Relaxed crystal structures

LaCu2O4 (I41/a), no spin, relaxed in PBE:
{"group": "I4_1/a", "origin": 2, "cell": {"a": 5.936, "c": 9.826}, "sites": [["La", "4a", 0, 0.25, 0.125], ["Cu", "8d", 0, 0, 0.5], ["O", "16f", 0.1469, 0.0252, 0.3262]]}

TlCu2O4 (I41/a), relaxed in PBE:
{"group": "I4_1/a", "origin": 2, "cell": {"a": 5.729, "c": 9.767}, "sites": [["Tl", "4a", 0, 0.25, 0.125], ["Cu", "8d", 0, 0, 0.5], ["O", "16f", 0.1509, 0.0343, 0.3276]]}

Cu2HgO4 (I41/a), relaxed in PBE:
{"group": "I4_1/a", "origin": 2, "cell": {"a": 5.853, "c": 9.491}, "sites": [["Hg", "4a", 0, 0.25, 0.125], ["Cu", "8d", 0, 0, 0.5], ["O", "16f", 0.1419, 0.021, 0.3258]]}

PbCu2O4 (I41/a), relaxed in PBE:
{"group": "I4_1/a", "origin": 2, "cell": {"a": 6.018, "c": 9.598}, "sites": [["Pb", "4a", 0, 0.25, 0.125], ["Cu", "8d", 0, 0, 0.5], ["O", "16f", 0.1337, 0.0132, 0.3228]]}

CuPt3O6 (Cmmm), relaxed in PBE:
{"group": "Cmmm", "cell": {"a": 7.314, "b": 10.501, "c": 3.122}, "sites": [["Pt", "2a", 0, 0, 0], ["Pt", "4f", 0.25, 0.25, 0.5], ["Cu", "2c", 0.5, 0, 0.5], ["O", "8p", 0.2031, 0.1287, 0], ["O", "4j", 0, 0.3271, 0.5]]}

CuPtO3 (Cmmm), relaxed in PBE:
{"group": "Cmmm", "cell": {"a": 7.259, "b": 10.439, "c": 3.1}, "sites": [["Cu", "2a", 0, 0, 0], ["Pt", "4f", 0.25, 0.25, 0.5], ["Cu", "2c", 0.5, 0, 0.5], ["O", "8p", 0.1965, 0.1292, 0], ["O", "4j", 0, 0.3275, 0.5]]}

AgCu2O4 (Pnnm), relaxed in PBE:
{"group": "Pnnm", "cell": {"a": 3.601, "b": 9.809, "c": 5.13}, "sites": [["Ag", "2a", 0, 0, 0], ["Cu", "4g", 0.461, 0.2613, 0], ["O", "8h", 0.2313, 0.1473, 0.2455]]}

Cu3O4 (P21/c), relaxed in PBE:
{"group": "P2_1/c", "cell": {"a": 3.37, "b": 8.611, "c": 5.611, "beta": 109.89}, "sites": [["Cu", "2a", 0, 0, 0], ["Cu", "4e", 0.3196, 0.1527, 0.4427], ["O", "4e", 0.499, 0.9863, 0.2805], ["O", "4e", 1.046, 0.2123, 0.0973]]}

CaCu2O3 (Pmmn), relaxed in PBE:
{"group": "Pmmn", "origin": 2, "cell": {"a": 10.091, "b": 4.145, "c": 3.676}, "sites": [["Ca", "2b", 0.25, 0.75, 0.6016], ["Cu", "4f", 0.0865, 0.25, 0.1186], ["O", "2a", 0.25, 0.25, 0.358], ["O", "4f", 0.9139, 0.25, 0.9184]]}
